Relaxed surfaces of Pd5CoSi2 (P21/m)

Miller indices refer to the conventional cell with roughly a = 5.7 Å, b = 7.4 Å, c = 5.3 Å, beta = 90.1°. A slab's termination, or an adsorbate's site, needn't be the most stable one. Unless it was free, the lattice is the bulk crystal's, which may come from another functional.

A (011) slab (12 Co, 60 Pd and 24 Si atoms, net moment 22.8 μB), relaxed in r2SCAN:
96
Lattice="5.745 0 0 0.0244 18.2667 0 0 0 25.86" pbc="T T F"
Pd 2.884 0.119 7.284
Pd 2.896 9.252 7.284
Co 5.694 4.674 7.42
Co 5.706 13.807 7.42
Pd 3.886 2.716 7.489
Pd 3.898 11.85 7.489
Si 2.245 4.361 7.619
Pd 4.813 7.218 7.555
Si 0.647 8.936 7.602
Si 2.257 13.495 7.619
Pd 4.825 16.351 7.555
Si 0.66 18.069 7.602
Pd 1.014 2.246 7.946
Pd 1.026 11.38 7.946
Pd 1.802 6.739 8.004
Pd 1.814 15.873 8.004
Pd 4.787 0.564 9.195
Pd 3.879 5.135 9.171
Pd 4.799 9.698 9.195
Pd 3.891 14.268 9.171
Si 5.153 2.996 9.529
Si 3.46 7.574 9.523
Si 5.165 12.129 9.529
Si 3.472 16.707 9.523
Pd 1.772 0.07 9.822
Pd 0.998 4.716 9.824
Pd 1.784 9.204 9.822
Pd 1.011 13.85 9.824
Pd 2.877 2.616 10.126
Co 5.752 7.214 10.081
Pd 2.889 11.75 10.126
Co 5.764 16.347 10.081
Co 5.721 1.695 11.437
Co 5.733 10.828 11.437
Pd 2.859 6.269 11.477
Pd 2.871 15.402 11.477
Pd 3.952 8.806 11.714
Pd 3.965 17.94 11.714
Pd 4.733 4.162 11.772
Pd 4.745 13.295 11.772
Si 2.229 1.296 11.982
Si 0.593 5.887 11.955
Si 2.241 10.43 11.982
Si 0.606 15.021 11.955
Pd 0.959 8.331 12.323
Pd 0.971 17.464 12.323
Pd 1.778 3.757 12.424
Pd 1.79 12.89 12.424
Pd 3.923 2.057 13.437
Pd 3.935 11.19 13.437
Pd 4.755 6.617 13.537
Pd 4.767 15.75 13.537
Si 3.473 4.518 13.878
Si 5.12 9.06 13.905
Si 3.485 13.651 13.878
Si 5.132 18.194 13.905
Pd 0.968 1.652 14.088
Pd 1.761 6.141 14.146
Pd 0.98 10.786 14.088
Pd 1.773 15.275 14.146
Co 5.725 4.119 14.423
Pd 2.854 8.678 14.383
Co 5.737 13.253 14.423
Pd 2.867 17.812 14.383
Pd 2.824 3.198 15.734
Pd 2.837 12.331 15.734
Co 5.706 7.734 15.779
Co 5.718 16.867 15.779
Pd 4.703 1.098 16.036
Pd 3.93 5.744 16.038
Pd 4.715 10.231 16.036
Pd 3.942 14.877 16.038
Si 0.548 2.819 16.331
Si 2.254 7.373 16.337
Si 0.56 11.952 16.331
Si 2.266 16.507 16.337
Pd 1.822 0.679 16.689
Pd 0.914 5.25 16.665
Pd 1.834 9.812 16.689
Pd 0.926 14.383 16.665
Pd 4.687 3.568 17.914
Pd 3.911 8.208 17.856
Pd 4.7 12.701 17.914
Pd 3.923 17.341 17.856
Si 3.456 1.453 18.241
Si 3.468 10.586 18.241
Si 5.066 6.012 18.258
Pd 0.9 7.73 18.305
Si 5.078 15.145 18.258
Pd 0.913 16.863 18.305
Co 0.007 1.14 18.44
Pd 1.815 3.098 18.371
Co 0.019 10.274 18.44
Pd 1.827 12.231 18.371
Pd 2.817 5.696 18.576
Pd 2.83 14.829 18.576

A (010) slab (4 Co, 20 Pd and 8 Si atoms, net moment 7.5 μB), relaxed in r2SCAN:
32
Lattice="5.307 0 0 -0.0124 5.745 0 0 0 28.4319" pbc="T T F"
Pd 1.517 1.036 7.273
Pd 0.846 3.994 7.319
Pd 3.169 2.876 8.562
Si 2.516 5.135 8.572
Si 0.098 2.252 8.667
Co 4.795 5.716 8.692
Pd 1.686 0.978 10.161
Pd 0.928 3.927 10.165
Pd 3.628 4.746 10.841
Pd 4.377 1.809 10.889
Si 2.756 0.591 12.346
Co 0.467 0.005 12.353
Pd 2.181 2.866 12.391
Si 5.174 3.481 12.363
Pd 4.394 1.789 13.824
Pd 3.634 4.766 13.863
Pd 1.66 0.98 14.569
Pd 0.9 3.957 14.608
Pd 3.113 2.881 16.041
Si 0.121 2.265 16.069
Si 2.538 5.156 16.086
Co 4.827 5.741 16.079
Pd 0.918 3.938 17.543
Pd 1.667 1 17.591
Pd 4.366 1.819 18.267
Pd 3.608 4.769 18.271
Co 0.5 0.03 19.74
Si 5.196 3.494 19.764
Si 2.779 0.612 19.86
Pd 2.125 2.87 19.87
Pd 4.448 1.753 21.113
Pd 3.778 4.711 21.159

A (110) slab (12 Co, 60 Pd and 24 Si atoms, net moment 22.4 μB), relaxed in r2SCAN:
96
Lattice="5.307 0 0 -0.0249 18.7883 0 0 0 26.7919" pbc="T T F"
Si 0.117 3.384 7.294
Si 0.104 12.778 7.294
Pd 1.612 1.494 7.351
Pd 1.6 10.889 7.351
Pd 3.128 3.819 7.609
Pd 3.116 13.213 7.609
Pd 0.855 5.577 7.743
Pd 0.842 14.971 7.743
Pd 3.637 6.673 7.887
Co 0.428 8.512 7.886
Pd 3.625 16.068 7.887
Co 0.416 17.906 7.886
Si 2.773 8.839 8.058
Si 2.76 18.233 8.058
Pd 4.31 1.351 8.231
Pd 4.298 10.745 8.231
Si 2.542 5.174 9.441
Si 2.529 14.568 9.441
Pd 0.94 3.256 9.517
Pd 0.928 12.651 9.517
Pd 1.639 7.328 9.885
Pd 1.627 16.722 9.885
Pd 2.153 0.801 9.975
Co 4.815 5.546 9.997
Pd 2.14 10.195 9.975
Co 4.802 14.94 9.997
Pd 4.319 8.409 10.058
Pd 4.307 17.803 10.058
Si 5.15 1.201 10.459
Pd 3.644 3.189 10.539
Si 5.137 10.595 10.459
Pd 3.631 12.583 10.539
Pd 1.673 4.974 11.662
Pd 1.661 14.369 11.662
Si 0.108 6.938 11.784
Si 0.096 16.333 11.784
Pd 0.886 9.137 12.233
Pd 0.874 18.532 12.233
Co 0.459 2.601 12.253
Pd 3.099 7.304 12.292
Co 0.447 11.995 12.253
Pd 3.086 16.698 12.292
Pd 3.612 0.816 12.384
Pd 3.599 10.21 12.384
Si 2.734 2.981 12.711
Si 2.722 12.375 12.711
Pd 4.379 4.87 12.769
Pd 4.366 14.264 12.769
Pd 0.866 6.813 14.023
Pd 0.854 16.207 14.023
Si 2.511 8.702 14.081
Si 2.498 18.097 14.081
Pd 1.645 1.473 14.408
Pd 1.633 10.868 14.408
Pd 2.146 4.38 14.5
Co 4.785 9.082 14.539
Pd 2.134 13.774 14.5
Co 4.773 18.476 14.539
Pd 4.359 2.546 14.559
Pd 4.346 11.94 14.559
Si 5.137 4.745 15.008
Si 5.124 14.139 15.008
Pd 3.572 6.709 15.13
Pd 3.559 16.103 15.13
Si 0.108 1.088 16.333
Pd 1.601 8.494 16.253
Si 0.095 10.483 16.333
Pd 1.589 17.888 16.253
Pd 0.926 3.275 16.734
Pd 0.913 12.669 16.734
Pd 3.105 1.488 16.817
Co 0.43 6.137 16.795
Pd 3.092 10.882 16.817
Co 0.418 15.531 16.795
Pd 3.606 4.355 16.906
Pd 3.593 13.75 16.906
Pd 4.305 8.427 17.274
Pd 4.292 17.821 17.274
Si 2.703 6.51 17.351
Si 2.69 15.904 17.351
Pd 0.947 0.938 18.561
Pd 0.935 10.332 18.561
Si 2.472 2.845 18.734
Si 2.46 12.239 18.734
Co 4.817 3.172 18.906
Pd 1.608 5.01 18.905
Co 4.804 12.566 18.906
Pd 1.595 14.404 18.905
Pd 4.39 6.106 19.048
Pd 4.378 15.5 19.048
Pd 2.117 7.865 19.183
Pd 2.104 17.259 19.183
Pd 3.645 0.795 19.44
Pd 3.632 10.189 19.44
Si 5.128 8.299 19.498
Si 5.116 17.693 19.498

A (101) slab (12 Co, 60 Pd and 24 Si atoms, net moment 23.4 μB), relaxed in r2SCAN:
96
Lattice="7.8295 0 0 0.001 14.8665 0 0 0 25.2657" pbc="T T F"
Pd 0.025 1.859 7.251
Pd 0.025 9.292 7.251
Pd 6.262 4.037 7.408
Pd 6.263 7.114 7.408
Pd 6.263 11.47 7.408
Pd 6.263 14.547 7.408
Co 4.254 5.575 7.504
Co 4.255 13.009 7.504
Si 2.046 1.859 8.307
Si 5.745 1.859 8.345
Si 2.047 9.292 8.307
Si 5.746 9.292 8.345
Pd 3.823 0.401 8.68
Pd 3.823 3.317 8.68
Pd 3.824 7.834 8.68
Pd 3.824 10.75 8.68
Pd 1.033 4.061 8.777
Pd 1.034 7.09 8.777
Pd 1.034 11.494 8.777
Pd 1.034 14.524 8.777
Si 6.897 5.575 9.002
Si 6.897 13.009 9.002
Si 2.758 5.575 9.234
Si 2.758 13.009 9.234
Pd 6.509 0.42 10.158
Pd 6.51 3.298 10.158
Pd 6.51 7.853 10.158
Pd 6.51 10.731 10.158
Pd 4.874 5.575 10.299
Pd 4.875 13.009 10.299
Co 0.929 1.859 10.362
Co 0.929 9.292 10.362
Co 0.267 5.576 11.03
Co 0.267 13.009 11.03
Pd 4.192 1.859 11.063
Pd 4.193 9.292 11.063
Pd 2.549 4.111 11.223
Pd 2.549 7.04 11.223
Pd 2.55 11.544 11.223
Pd 2.55 14.473 11.223
Si 6.284 1.859 12.134
Si 6.284 9.292 12.134
Si 2.184 1.859 12.336
Si 2.184 9.292 12.336
Pd 0.217 0.358 12.603
Pd 0.217 3.36 12.603
Pd 0.218 7.792 12.603
Pd 0.218 10.793 12.603
Pd 5.244 4.075 12.663
Pd 5.244 7.076 12.663
Pd 5.244 11.508 12.663
Pd 5.244 14.51 12.663
Si 3.277 5.576 12.929
Si 3.278 13.009 12.929
Si 7.007 5.576 13.132
Si 7.007 13.009 13.132
Pd 2.912 0.395 14.042
Pd 2.912 3.323 14.042
Pd 2.912 7.828 14.042
Pd 2.912 10.757 14.042
Co 5.194 1.859 14.235
Pd 1.269 5.576 14.203
Co 5.194 9.292 14.235
Pd 1.269 13.009 14.203
Co 4.532 5.576 14.904
Co 4.533 13.009 14.904
Pd 0.587 1.859 14.966
Pd 0.587 9.292 14.966
Pd 6.781 4.137 15.108
Pd 6.781 7.015 15.108
Pd 6.781 11.57 15.108
Pd 6.781 14.448 15.108
Si 2.703 1.859 16.032
Si 2.703 9.292 16.032
Si 6.394 1.859 16.264
Si 6.394 9.292 16.264
Pd 4.427 0.344 16.489
Pd 4.427 3.374 16.489
Pd 4.428 7.777 16.489
Pd 4.428 10.807 16.489
Pd 1.638 4.118 16.585
Pd 1.638 7.034 16.585
Pd 1.638 11.551 16.585
Pd 1.638 14.467 16.585
Si 7.545 5.576 16.92
Si 7.546 13.009 16.92
Si 3.414 5.576 16.959
Si 3.415 13.009 16.959
Co 1.206 1.859 17.762
Co 1.207 9.292 17.762
Pd 7.027 0.32 17.858
Pd 7.028 3.398 17.858
Pd 7.028 7.754 17.858
Pd 7.028 10.831 17.858
Pd 5.436 5.576 18.015
Pd 5.436 13.009 18.015

A (100) slab (8 Co, 40 Pd and 16 Si atoms, net moment 13.5 μB), relaxed in r2SCAN:
64
Lattice="5.307 0 0 0 14.8665 0 0 0 25.7689" pbc="T T F"
Pd 1.988 1.857 7.358
Pd 1.988 9.29 7.358
Si 5.018 1.857 7.738
Si 5.018 9.29 7.738
Pd 0.82 4.073 8.422
Pd 0.82 7.074 8.422
Pd 0.82 11.506 8.422
Pd 0.82 14.508 8.422
Pd 3.565 0.34 8.996
Pd 3.565 3.375 8.996
Pd 3.565 7.773 8.996
Pd 3.565 10.808 8.996
Si 2.497 5.574 9.251
Si 2.497 13.007 9.251
Co 0.46 1.857 9.973
Co 4.719 5.573 10.023
Co 0.46 9.29 9.973
Co 4.719 13.007 10.023
Si 2.74 1.857 10.611
Si 2.74 9.291 10.611
Pd 1.664 4.105 11.038
Pd 1.664 7.043 11.037
Pd 1.664 11.538 11.038
Pd 1.664 14.476 11.037
Pd 4.366 0.395 11.786
Pd 4.366 3.32 11.785
Pd 4.366 7.828 11.786
Pd 4.366 10.753 11.785
Si 0.116 5.574 12.276
Si 0.116 13.007 12.276
Pd 2.135 1.858 12.871
Pd 3.134 5.574 12.898
Pd 2.135 9.291 12.871
Pd 3.134 13.007 12.898
Si 5.154 1.858 13.493
Si 5.154 9.291 13.493
Pd 0.904 4.112 13.983
Pd 0.904 7.037 13.983
Pd 0.904 11.545 13.983
Pd 0.904 14.47 13.983
Pd 3.605 0.388 14.731
Pd 3.605 3.327 14.731
Pd 3.605 7.822 14.731
Pd 3.605 10.76 14.731
Si 2.53 5.574 15.158
Si 2.53 13.008 15.158
Co 0.551 1.858 15.746
Co 0.551 9.291 15.746
Co 4.81 5.575 15.796
Co 4.81 13.008 15.796
Si 2.772 1.858 16.517
Si 2.772 9.291 16.517
Pd 1.705 4.057 16.773
Pd 1.705 7.092 16.773
Pd 1.705 11.49 16.773
Pd 1.705 14.525 16.773
Pd 4.45 0.357 17.347
Pd 4.45 3.359 17.347
Pd 4.45 7.79 17.347
Pd 4.45 10.792 17.347
Si 0.252 5.575 18.03
Si 0.252 13.008 18.03
Pd 3.282 5.575 18.411
Pd 3.282 13.008 18.411

A (11-1) slab (12 Co, 60 Pd and 24 Si atoms, net moment 22.6 μB), relaxed in r2SCAN:
96
Lattice="7.8127 0 0 0.6206 16.7912 0 0 0 24.3897" pbc="T T F"
Pd 3.659 1.161 7.362
Pd 6.041 4.64 7.448
Pd 7.876 9.557 7.362
Pd 2.445 13.036 7.448
Pd 0.314 6.824 7.675
Pd 4.531 15.22 7.675
Pd 6.168 0.006 8.143
Si 5.545 2.421 8.092
Pd 2.572 8.402 8.143
Si 1.949 10.816 8.092
Si 1.827 2.218 8.328
Si 6.043 10.614 8.328
Pd 3.501 3.883 8.448
Co 4.508 6.52 8.449
Pd 7.717 12.278 8.448
Co 0.912 14.915 8.449
Pd 0.686 4.285 8.863
Si 2.295 6.055 8.879
Pd 4.903 12.681 8.863
Si 6.512 14.45 8.879
Pd 1.854 0.031 9.347
Si 6.669 6.006 9.261
Pd 6.071 8.427 9.347
Si 3.073 14.402 9.261
Co 7.517 1.824 9.352
Co 3.921 10.22 9.352
Pd 4.351 1.445 9.947
Pd 0.755 9.841 9.947
Pd 5.907 3.896 10.144
Pd 2.311 12.292 10.144
Pd 0.763 7.083 10.425
Pd 4.98 15.478 10.425
Pd 3.531 7.885 10.672
Pd 7.748 16.28 10.672
Pd 1.901 2.657 10.783
Pd 6.118 11.053 10.783
Pd 3.408 5.143 10.904
Pd 7.624 13.538 10.904
Pd 5.935 6.5 11.466
Pd 2.339 14.896 11.466
Si 1.28 0.551 11.618
Co 0.352 4.74 11.55
Si 5.496 8.946 11.618
Co 4.568 13.135 11.55
Si 5.356 0.496 11.853
Si 1.76 8.892 11.853
Pd 7.136 2.072 11.988
Pd 3.54 10.468 11.988
Pd 4.274 2.695 12.402
Pd 0.678 11.09 12.402
Si 6.054 4.271 12.536
Si 2.458 12.667 12.536
Co 3.245 0.027 12.839
Si 2.317 4.217 12.772
Co 7.462 8.423 12.839
Si 6.534 12.612 12.772
Pd 1.879 6.663 12.924
Pd 6.095 15.059 12.924
Pd 4.406 8.02 13.485
Pd 0.81 16.416 13.485
Pd 1.696 2.11 13.607
Pd 5.912 10.505 13.607
Pd 4.282 5.278 13.717
Pd 0.686 13.674 13.717
Pd 7.05 6.08 13.964
Pd 3.454 14.476 13.964
Pd 5.503 0.871 14.246
Pd 1.907 9.267 14.246
Pd 7.059 3.322 14.443
Pd 3.463 11.718 14.443
Co 3.893 2.943 15.037
Pd 1.743 4.736 15.042
Co 8.109 11.338 15.037
Pd 5.96 13.132 15.042
Si 1.145 7.156 15.129
Si 5.361 15.552 15.129
Pd 2.911 0.482 15.526
Si 5.518 7.108 15.511
Pd 7.127 8.878 15.526
Si 1.922 15.504 15.511
Pd 0.096 0.885 15.942
Co 3.305 6.643 15.941
Pd 4.313 9.28 15.942
Co 7.522 15.039 15.941
Si 1.77 2.549 16.062
Si 5.987 10.944 16.062
Pd 5.242 4.761 16.247
Pd 1.646 13.157 16.247
Si 5.865 2.346 16.297
Si 2.268 10.742 16.297
Pd 7.5 6.338 16.715
Pd 3.904 14.734 16.715
Pd 5.368 0.127 16.942
Pd 1.772 8.523 16.942
Pd 7.75 3.606 17.027
Pd 4.154 12.002 17.027

A (10-1) slab (12 Co, 60 Pd and 24 Si atoms, net moment 21.8 μB), relaxed in r2SCAN with the first 32 atoms held:
96
Lattice="7.8127 0 0 0.001 14.8665 0 0 0 25.2841" pbc="T T F"
Pd 4.232 1.858 11.045
Co 0.322 5.575 11.042
Pd 4.232 9.292 11.045
Co 0.322 13.009 11.042
Pd 1.853 0.357 11.244
Pd 1.853 3.359 11.244
Pd 1.853 7.791 11.244
Pd 1.854 10.793 11.244
Si 6.062 5.575 12.134
Si 6.063 13.008 12.134
Si 2.307 5.575 12.308
Si 2.307 13.008 12.308
Pd 7.119 0.391 12.581
Pd 7.119 3.325 12.581
Pd 7.119 7.824 12.581
Pd 7.119 10.758 12.581
Pd 4.291 4.108 12.703
Pd 4.291 7.042 12.703
Pd 4.291 11.541 12.703
Pd 4.292 14.475 12.703
Si 1.29 1.858 12.976
Si 1.291 9.292 12.976
Si 5.347 1.858 13.15
Si 5.348 9.292 13.15
Pd 1.744 4.074 14.04
Pd 1.744 7.076 14.04
Pd 1.745 11.507 14.04
Pd 1.745 14.509 14.04
Co 3.275 1.858 14.242
Pd 7.178 5.575 14.24
Co 3.276 9.291 14.242
Pd 7.179 13.008 14.24
Pd 5.95 0.253 7.397
Pd 0.353 1.859 7.378
Pd 5.949 3.464 7.397
Pd 5.95 7.686 7.397
Pd 0.353 9.292 7.378
Pd 5.95 10.897 7.397
Co 4.487 5.575 7.505
Co 4.487 13.008 7.505
Si 2.401 5.575 8.344
Si 6.647 5.575 8.302
Si 2.401 13.008 8.344
Si 6.648 13.008 8.302
Pd 3.445 0.372 8.712
Pd 3.445 3.345 8.712
Pd 3.445 7.805 8.712
Pd 3.445 10.778 8.712
Pd 0.66 4.133 8.835
Pd 0.66 7.018 8.834
Pd 0.66 11.566 8.835
Pd 0.66 14.451 8.834
Si 5.454 1.859 8.994
Si 5.455 9.292 8.994
Si 1.705 1.858 9.214
Si 1.706 9.292 9.214
Pd 5.947 4.107 10.142
Pd 5.947 7.043 10.142
Pd 5.947 11.541 10.142
Pd 5.947 14.476 10.142
Co 7.441 1.859 10.309
Co 7.442 9.292 10.309
Pd 3.599 5.575 10.381
Pd 3.6 13.008 10.381
Pd 7.81 1.858 14.903
Pd 7.811 9.292 14.903
Co 3.969 5.575 14.976
Co 3.969 13.008 14.976
Pd 5.463 0.391 15.142
Pd 5.463 3.326 15.142
Pd 5.463 7.824 15.142
Pd 5.464 10.759 15.142
Si 1.892 5.575 16.07
Si 1.892 13.008 16.07
Si 5.955 5.575 16.29
Si 5.956 13.008 16.29
Pd 2.937 3.301 16.449
Pd 2.938 10.734 16.449
Pd 2.937 0.415 16.45
Pd 2.938 7.849 16.45
Pd 0.152 4.089 16.572
Pd 0.152 7.061 16.572
Pd 0.153 11.522 16.572
Pd 0.153 14.494 16.572
Si 1.196 1.858 16.941
Si 1.197 9.291 16.941
Si 4.762 1.858 16.982
Si 4.763 9.292 16.982
Co 6.923 1.858 17.779
Co 6.923 9.291 17.779
Pd 5.46 3.969 17.887
Pd 3.244 5.574 17.906
Pd 5.46 7.18 17.887
Pd 5.461 11.403 17.887
Pd 3.245 13.008 17.906
Pd 5.46 14.613 17.887
